Relaxed surfaces of YZr3N4 (C2/m)

Miller indices refer to the conventional cell with roughly a = 10.9 Å, b = 3.3 Å, c = 5.7 Å, beta = 100.0°. A slab's termination, or an adsorbate's site, needn't be the most stable one. Unless it was free, the lattice is the bulk crystal's, which may come from another functional.

A (101) slab (16 N, 4 Y and 12 Zr atoms), relaxed in r2SCAN:
32
Lattice="3.2825 0 0 0 13.1747 0 0 0 22.3908" pbc="T T F"
N 0 0.135 7.714
N 0 3.319 7.721
N 0 6.569 7.693
N 0 9.761 7.712
Y 1.641 11.533 7.675
Zr 1.641 1.701 7.834
Zr 1.641 4.938 7.867
Zr 1.641 8.211 7.867
N 1.641 1.641 9.892
N 1.641 11.534 9.949
N 1.641 4.886 9.955
N 1.641 8.323 9.963
Zr 0 3.294 10.102
Y 0 6.603 10.125
Zr 0 9.934 10.094
Zr 0 13.138 10.063
Y 1.641 1.639 12.266
Zr 1.641 4.948 12.289
Zr 1.641 8.279 12.328
Zr 1.641 11.483 12.297
N 0 3.356 12.436
N 0 9.882 12.442
N 0 13.094 12.428
N 0 6.601 12.499
Zr 0 0.032 14.523
Zr 0 3.304 14.524
Zr 0 6.541 14.557
N 1.641 1.673 14.697
N 1.641 4.923 14.67
N 1.641 8.107 14.677
Y 0 9.884 14.716
N 1.641 11.655 14.679

A (101) slab with H added as an adsorbate (1 H, 32 N, 8 Y and 24 Zr atoms), relaxed in r2SCAN with the first 32 atoms held:
65
Lattice="6.5651 0 0 0 13.1747 0 0 0 22.3908" pbc="T T F"
N 0 6.569 6.443
N 3.283 6.569 6.443
Y 1.641 11.533 6.425
Y 4.924 11.533 6.425
N 0 0.135 6.464
N 3.283 0.135 6.464
N 0 3.319 6.471
N 3.283 3.319 6.471
N 0 9.761 6.462
N 3.283 9.761 6.462
Zr 1.641 1.701 6.584
Zr 4.924 1.701 6.584
Zr 1.641 4.938 6.617
Zr 4.924 4.938 6.617
Zr 1.641 8.211 6.617
Zr 4.924 8.211 6.617
N 1.641 1.641 8.642
N 4.924 1.641 8.642
N 1.641 4.886 8.705
N 4.924 4.886 8.705
N 1.641 8.323 8.713
N 4.924 8.323 8.713
N 1.641 11.534 8.699
N 4.924 11.534 8.699
Zr 0 9.934 8.844
Zr 3.283 9.934 8.844
Zr 0 13.138 8.813
Zr 3.283 13.138 8.813
Zr 0 3.294 8.852
Zr 3.283 3.294 8.852
Y 0 6.603 8.875
Y 3.283 6.603 8.875
Y 1.641 1.632 11.012
Y 4.924 1.637 11.012
Zr 4.924 4.946 11.036
Zr 1.641 4.95 11.035
Zr 1.641 8.307 11.098
Zr 4.924 8.287 11.102
Zr 1.641 11.46 11.07
Zr 4.924 11.476 11.076
N 0.002 3.357 11.194
N 3.281 3.357 11.194
N 3.283 9.878 11.243
N 6.564 9.878 11.243
N 0.002 13.091 11.186
N 3.28 13.091 11.186
N 0.007 6.598 11.252
N 3.276 6.598 11.252
Zr 3.283 0.034 13.274
Zr 6.564 0.034 13.274
Zr 0.001 3.303 13.275
Zr 3.281 3.303 13.275
Zr 3.284 6.536 13.304
Zr 6.564 6.536 13.304
N 4.924 8.042 13.312
N 4.924 11.719 13.313
N 1.641 1.683 13.433
N 4.924 1.674 13.439
N 1.641 4.915 13.405
N 4.924 4.922 13.411
N 1.641 8.107 13.451
N 1.641 11.655 13.455
Y 3.339 9.884 13.646
Y 6.509 9.884 13.646
H 4.924 9.882 15.274

A (101) slab with H added as an adsorbate (1 H, 32 N, 8 Y and 24 Zr atoms), relaxed in r2SCAN with the first 32 atoms held:
65
Lattice="6.5651 0 0 0 13.1747 0 0 0 22.3908" pbc="T T F"
N 0 6.569 6.443
N 3.283 6.569 6.443
Y 1.641 11.533 6.425
Y 4.924 11.533 6.425
N 0 0.135 6.464
N 3.283 0.135 6.464
N 0 3.319 6.471
N 3.283 3.319 6.471
N 0 9.761 6.462
N 3.283 9.761 6.462
Zr 1.641 1.701 6.584
Zr 4.924 1.701 6.584
Zr 1.641 4.938 6.617
Zr 4.924 4.938 6.617
Zr 1.641 8.211 6.617
Zr 4.924 8.211 6.617
N 1.641 1.641 8.642
N 4.924 1.641 8.642
N 1.641 4.886 8.705
N 4.924 4.886 8.705
N 1.641 8.323 8.713
N 4.924 8.323 8.713
N 1.641 11.534 8.699
N 4.924 11.534 8.699
Zr 0 9.934 8.844
Zr 3.283 9.934 8.844
Zr 0 13.138 8.813
Zr 3.283 13.138 8.813
Zr 0 3.294 8.852
Zr 3.283 3.294 8.852
Y 0 6.603 8.875
Y 3.283 6.603 8.875
Y 1.642 1.643 11.017
Y 4.923 1.643 11.017
Zr 1.64 11.481 11.048
Zr 4.925 11.481 11.048
Zr 1.621 4.975 11.056
Zr 4.945 4.975 11.056
Zr 1.621 8.249 11.101
Zr 4.944 8.249 11.101
N 0 3.363 11.207
N 3.283 3.372 11.205
N 0 9.876 11.21
N 3.283 9.873 11.196
N 0 13.095 11.195
N 3.283 13.093 11.192
N 0 6.597 11.256
N 3.283 6.596 11.269
Zr 0 0.028 13.282
Zr 3.283 0.032 13.281
Zr 0 3.302 13.293
Zr 3.283 3.305 13.279
Zr 3.283 6.551 13.33
N 1.641 1.676 13.441
N 4.924 1.676 13.441
N 1.648 4.92 13.386
N 4.917 4.92 13.386
N 1.66 8.121 13.381
N 4.905 8.121 13.381
N 1.64 11.652 13.427
N 4.925 11.652 13.427
Zr 0 6.534 13.512
Y 0 9.871 13.496
Y 3.283 9.887 13.47
H 0 6.636 15.485

A (101) slab with N added as an adsorbate (33 N, 8 Y and 24 Zr atoms), relaxed in r2SCAN with the first 32 atoms held:
65
Lattice="6.5651 0 0 0 13.1747 0 0 0 22.3908" pbc="T T F"
N 0 6.569 6.443
N 3.283 6.569 6.443
Y 1.641 11.533 6.425
Y 4.924 11.533 6.425
N 0 0.135 6.464
N 3.283 0.135 6.464
N 0 3.319 6.471
N 3.283 3.319 6.471
N 0 9.761 6.462
N 3.283 9.761 6.462
Zr 1.641 1.701 6.584
Zr 4.924 1.701 6.584
Zr 1.641 4.938 6.617
Zr 4.924 4.938 6.617
Zr 1.641 8.211 6.617
Zr 4.924 8.211 6.617
N 1.641 1.641 8.642
N 4.924 1.641 8.642
N 1.641 4.886 8.705
N 4.924 4.886 8.705
N 1.641 8.323 8.713
N 4.924 8.323 8.713
N 1.641 11.534 8.699
N 4.924 11.534 8.699
Zr 0 9.934 8.844
Zr 3.283 9.934 8.844
Zr 0 13.138 8.813
Zr 3.283 13.138 8.813
Zr 0 3.294 8.852
Zr 3.283 3.294 8.852
Y 0 6.603 8.875
Y 3.283 6.603 8.875
Y 1.641 1.636 11.024
Y 4.924 1.635 11.023
Zr 1.642 4.971 11.035
Zr 4.924 4.955 11.041
Zr 1.641 11.47 11.047
Zr 1.641 8.263 11.082
Zr 4.924 8.272 11.065
Zr 4.924 11.483 11.054
N 3.284 3.361 11.21
N 6.564 3.361 11.211
N 0.006 9.884 11.212
N 3.277 9.884 11.212
N -0.001 13.089 11.202
N 3.283 13.089 11.202
N 0.021 6.578 11.276
N 3.262 6.578 11.276
N 4.924 8.152 13.12
Zr 3.282 0.02 13.288
Zr 6.564 0.02 13.288
Zr 0 3.308 13.287
Zr 3.283 3.308 13.287
N 1.641 1.672 13.449
N 4.923 1.672 13.447
N 1.642 4.948 13.43
N 4.925 4.914 13.396
Zr 3.299 6.557 13.407
Zr 6.55 6.557 13.407
N 1.642 8.114 13.419
N 1.642 11.625 13.444
N 4.924 11.644 13.434
Y 3.294 9.862 13.548
Y 6.555 9.862 13.548
N 4.926 7.95 14.514

A (101) slab with N added as an adsorbate (33 N, 8 Y and 24 Zr atoms), relaxed in r2SCAN with the first 32 atoms held:
65
Lattice="6.5651 0 0 0 13.1747 0 0 0 22.3908" pbc="T T F"
N 0 6.569 6.443
N 3.283 6.569 6.443
Y 1.641 11.533 6.425
Y 4.924 11.533 6.425
N 0 0.135 6.464
N 3.283 0.135 6.464
N 0 3.319 6.471
N 3.283 3.319 6.471
N 0 9.761 6.462
N 3.283 9.761 6.462
Zr 1.641 1.701 6.584
Zr 4.924 1.701 6.584
Zr 1.641 4.938 6.617
Zr 4.924 4.938 6.617
Zr 1.641 8.211 6.617
Zr 4.924 8.211 6.617
N 1.641 1.641 8.642
N 4.924 1.641 8.642
N 1.641 4.886 8.705
N 4.924 4.886 8.705
N 1.641 8.323 8.713
N 4.924 8.323 8.713
N 1.641 11.534 8.699
N 4.924 11.534 8.699
Zr 0 9.934 8.844
Zr 3.283 9.934 8.844
Zr 0 13.138 8.813
Zr 3.283 13.138 8.813
Zr 0 3.294 8.852
Zr 3.283 3.294 8.852
Y 0 6.603 8.875
Y 3.283 6.603 8.875
Y 1.617 1.672 11.045
Y 4.948 1.672 11.045
Zr 1.594 4.956 11.061
Zr 4.971 4.956 11.061
Zr 1.613 8.245 11.107
Zr 4.952 8.245 11.107
Zr 1.643 11.489 11.065
Zr 4.922 11.489 11.065
N 0 3.385 11.193
N 3.283 3.362 11.161
N 3.283 6.633 11.231
N 0 9.882 11.217
N 3.283 9.876 11.209
N 0 13.098 11.217
N 3.283 13.1 11.203
N 0 6.602 11.282
N 1.812 4.924 13.195
N 4.753 4.924 13.195
Zr 0 0.033 13.313
Zr 3.283 0.043 13.298
Zr 3.283 3.32 13.255
Zr 3.283 6.557 13.289
N 1.647 8.101 13.443
N 4.918 8.101 13.443
N 1.639 11.654 13.427
N 4.926 11.654 13.427
N 1.655 1.668 13.471
N 4.911 1.668 13.471
Y 0 9.857 13.495
Y 3.283 9.883 13.486
Zr 0 6.406 13.634
Zr 0 3.433 13.657
N 0 4.893 14.987

A (31-1) slab (16 N, 4 Y and 12 Zr atoms), relaxed in r2SCAN:
32
Lattice="6.5797 0 0 -3.2847 6.5779 0 0 0 22.3984" pbc="T T F"
N 3.342 0.053 7.738
N 6.505 0.054 7.674
N 0.061 3.252 7.74
N 3.234 3.254 7.716
Y -1.644 4.937 7.661
Zr 4.929 1.624 7.835
Zr 1.658 1.691 7.868
Zr 1.637 4.94 7.879
N 4.903 1.68 9.897
N 1.685 1.68 9.952
N -1.608 4.891 9.953
N 1.622 4.919 9.964
Zr 0.008 3.314 10.118
Zr 3.295 3.313 10.084
Y -3.26 6.567 10.093
Zr -0.023 6.559 10.115
Zr 1.681 1.658 12.284
Y 4.917 1.651 12.306
Zr -1.637 4.904 12.314
Zr 1.649 4.903 12.281
N 0.036 3.299 12.435
N 3.265 3.326 12.445
N -0.027 6.537 12.447
N -3.245 6.537 12.502
Zr 0.02 3.277 14.519
Zr -0.001 6.526 14.53
Zr 0.014 0.015 14.563
N 1.6 1.586 14.661
N 5.017 1.585 14.724
Y 3.301 3.28 14.737
N -1.577 4.963 14.683
N 1.596 4.965 14.658

A (31-1) slab with H added as an adsorbate (1 H, 16 N, 4 Y and 12 Zr atoms), relaxed in r2SCAN with the first 16 atoms held:
33
Lattice="6.5797 0 0 -3.2847 6.5779 0 0 0 22.3984" pbc="T T F"
N 6.505 0.054 6.424
Y -1.644 4.937 6.411
N 3.342 0.053 6.488
N 0.061 3.252 6.49
N 3.234 3.254 6.466
Zr 4.929 1.624 6.585
Zr 1.658 1.691 6.618
Zr 1.637 4.94 6.629
N 4.903 1.68 8.647
N 1.685 1.68 8.702
N -1.608 4.891 8.703
N 1.622 4.919 8.714
Zr 3.295 3.313 8.834
Y -3.26 6.567 8.843
Zr 0.008 3.314 8.868
Zr -0.023 6.559 8.865
Zr 1.672 1.658 11.047
Zr 1.663 4.915 11.046
Y 4.922 1.652 11.072
Zr -1.658 4.923 11.073
N 0.036 3.312 11.182
N 3.261 3.33 11.226
N -0.032 6.549 11.196
N -3.242 6.535 11.282
Zr 0.031 3.287 13.264
N -1.504 4.949 13.294
N 1.532 4.957 13.288
Zr -0.007 6.538 13.28
N 1.604 1.606 13.422
Zr -0.002 0.021 13.472
N 5.013 1.605 13.488
Y 3.306 3.37 13.617
H 3.309 5.417 15.14

A (31-1) slab with H added as an adsorbate (1 H, 16 N, 4 Y and 12 Zr atoms), relaxed in r2SCAN with the first 16 atoms held:
33
Lattice="6.5797 0 0 -3.2847 6.5779 0 0 0 22.3984" pbc="T T F"
N 6.505 0.054 6.424
Y -1.644 4.937 6.411
N 3.342 0.053 6.488
N 0.061 3.252 6.49
N 3.234 3.254 6.466
Zr 4.929 1.624 6.585
Zr 1.658 1.691 6.618
Zr 1.637 4.94 6.629
N 4.903 1.68 8.647
N 1.685 1.68 8.702
N -1.608 4.891 8.703
N 1.622 4.919 8.714
Zr 3.295 3.313 8.834
Y -3.26 6.567 8.843
Zr 0.008 3.314 8.868
Zr -0.023 6.559 8.865
Zr 1.635 4.92 11.047
Zr 1.695 1.638 11.051
Y 4.904 1.636 11.067
Zr -1.625 4.918 11.071
N 0.037 3.302 11.192
N 3.258 3.326 11.208
N -0.03 6.53 11.202
N -3.246 6.531 11.259
Zr 0.02 0.025 13.33
N 1.572 1.605 13.331
Zr 0.016 3.268 13.277
N 5.059 1.609 13.422
N -1.583 4.952 13.4
N 1.602 4.956 13.395
Y 3.3 3.257 13.54
Zr 0.011 6.506 13.496
H 3.226 0.368 15.398

A (31-1) slab with N added as an adsorbate (17 N, 4 Y and 12 Zr atoms), relaxed in r2SCAN with the first 16 atoms held:
33
Lattice="6.5797 0 0 -3.2847 6.5779 0 0 0 22.3984" pbc="T T F"
N 6.505 0.054 6.424
Y -1.644 4.937 6.411
N 3.342 0.053 6.488
N 0.061 3.252 6.49
N 3.234 3.254 6.466
Zr 4.929 1.624 6.585
Zr 1.658 1.691 6.618
Zr 1.637 4.94 6.629
N 4.903 1.68 8.647
N 1.685 1.68 8.702
N -1.608 4.891 8.703
N 1.622 4.919 8.714
Zr 3.295 3.313 8.834
Y -3.26 6.567 8.843
Zr 0.008 3.314 8.868
Zr -0.023 6.559 8.865
Zr 1.684 1.661 11.047
Y 4.948 1.653 11.048
Zr 1.666 4.892 11.041
Zr -1.645 4.917 11.061
N 0.059 3.324 11.22
N 3.263 3.328 11.21
N -0.028 6.528 11.213
N -3.228 6.517 11.275
N 4.965 1.593 13.22
Zr -0.017 6.496 13.299
Zr 0.012 0.073 13.431
N 1.647 1.581 13.375
Zr 0.014 3.233 13.396
N -1.583 4.979 13.416
N 1.595 4.954 13.429
Y 3.326 3.284 13.567
N 5.392 1.722 14.573

A (31-1) slab with N added as an adsorbate (17 N, 4 Y and 12 Zr atoms), relaxed in r2SCAN with the first 16 atoms held:
33
Lattice="6.5797 0 0 -3.2847 6.5779 0 0 0 22.3984" pbc="T T F"
N 6.505 0.054 6.424
Y -1.644 4.937 6.411
N 3.342 0.053 6.488
N 0.061 3.252 6.49
N 3.234 3.254 6.466
Zr 4.929 1.624 6.585
Zr 1.658 1.691 6.618
Zr 1.637 4.94 6.629
N 4.903 1.68 8.647
N 1.685 1.68 8.702
N -1.608 4.891 8.703
N 1.622 4.919 8.714
Zr 3.295 3.313 8.834
Y -3.26 6.567 8.843
Zr 0.008 3.314 8.868
Zr -0.023 6.559 8.865
Zr 1.684 1.653 11.037
Zr 1.628 4.897 11.027
Y 4.92 1.665 11.078
Zr -1.642 4.915 11.069
N 0.033 3.313 11.211
N 3.262 3.326 11.2
N -0.043 6.559 11.236
N -3.221 6.559 11.269
N 1.671 4.982 13.138
Zr 0.06 0.06 13.35
N 1.628 1.574 13.411
Zr 0.032 3.324 13.388
N -1.604 4.982 13.404
Zr 0.026 6.481 13.408
N 5.039 1.62 13.503
Y 3.281 3.293 13.578
N 1.293 4.836 14.512
